Relaxed surfaces of WAl (P4/nmm)

Miller indices refer to the conventional cell with roughly a = 3.3 Å, c = 5.8 Å. A slab's termination, or an adsorbate's site, needn't be the most stable one. Unless it was free, the lattice is the bulk crystal's, which may come from another functional.

A (110) slab (8 Al and 8 W atoms), relaxed in RPBE:
16
Lattice="4.647 0 0 0 5.8659 0 0 0 21.7105" pbc="T T F"
Al 2.323 2.208 7.267
Al 0 3.658 7.267
W 0 0.653 7.468
W 2.323 5.213 7.468
W 2.323 0.692 9.676
Al 0 2.216 9.696
Al 2.323 3.65 9.696
W 0 5.174 9.676
W 0 0.692 12.035
Al 2.323 2.216 12.014
Al 0 3.65 12.014
W 2.323 5.174 12.035
W 2.323 0.653 14.243
W 0 5.213 14.243
Al 0 2.208 14.443
Al 2.323 3.658 14.443

A (110) slab with H added as an adsorbate (16 Al, 1 H and 16 W atoms), relaxed in RPBE with the first 16 atoms held:
33
Lattice="4.647 5.8659 0 -4.647 5.8659 0 0 0 21.7105" pbc="T T F"
Al 0 3.658 6.017
Al -2.323 8.074 6.017
Al 2.323 8.074 6.017
Al 0 9.523 6.017
W 0 0.653 6.218
W -2.323 5.213 6.218
W 2.323 5.213 6.218
W 0 6.519 6.218
Al 0 2.216 8.446
Al -2.323 3.65 8.446
Al 2.323 3.65 8.446
W 0 5.174 8.426
W -2.323 6.558 8.426
W 2.323 6.558 8.426
Al 0 8.082 8.446
W 0 11.04 8.426
Al 0.002 3.654 10.739
Al 2.321 8.077 10.738
W 0.005 0.69 10.786
W -2.329 5.176 10.786
W 2.322 5.166 10.786
W 0.001 6.566 10.786
Al -2.322 8.082 10.783
Al -0.002 9.516 10.782
W 0.006 5.207 12.978
W -2.327 6.501 13.029
W 2.314 6.525 12.977
W 0.001 11.098 13.03
Al -0.002 2.255 13.134
Al -2.323 3.609 13.13
Al 2.345 3.671 13.22
Al -0.024 8.062 13.219
H -3.482 5.859 14.393

A (110) slab with H added as an adsorbate (16 Al, 1 H and 16 W atoms), relaxed in RPBE with the first 16 atoms held:
33
Lattice="4.647 5.8659 0 -4.647 5.8659 0 0 0 21.7105" pbc="T T F"
Al 0 3.658 6.017
Al -2.323 8.074 6.017
Al 2.323 8.074 6.017
Al 0 9.523 6.017
W 0 0.653 6.218
W -2.323 5.213 6.218
W 2.323 5.213 6.218
W 0 6.519 6.218
Al 0 2.216 8.446
Al -2.323 3.65 8.446
Al 2.323 3.65 8.446
W 0 5.174 8.426
W -2.323 6.558 8.426
W 2.323 6.558 8.426
Al 0 8.082 8.446
W 0 11.04 8.426
Al -2.323 8.099 10.749
Al 2.323 8.058 10.72
W 0.004 0.694 10.793
Al -0.002 3.65 10.775
W -2.323 5.163 10.786
W 2.323 5.166 10.783
W -0.004 6.56 10.793
Al 0.002 9.516 10.775
W 0.013 5.223 13.008
W -2.323 6.528 12.999
W 2.323 6.519 12.981
W -0.013 11.089 13.008
Al -2.323 3.582 13.055
Al 0.017 2.204 13.217
Al 2.323 3.646 13.182
Al -0.017 8.07 13.217
H -2.323 5.219 14.305
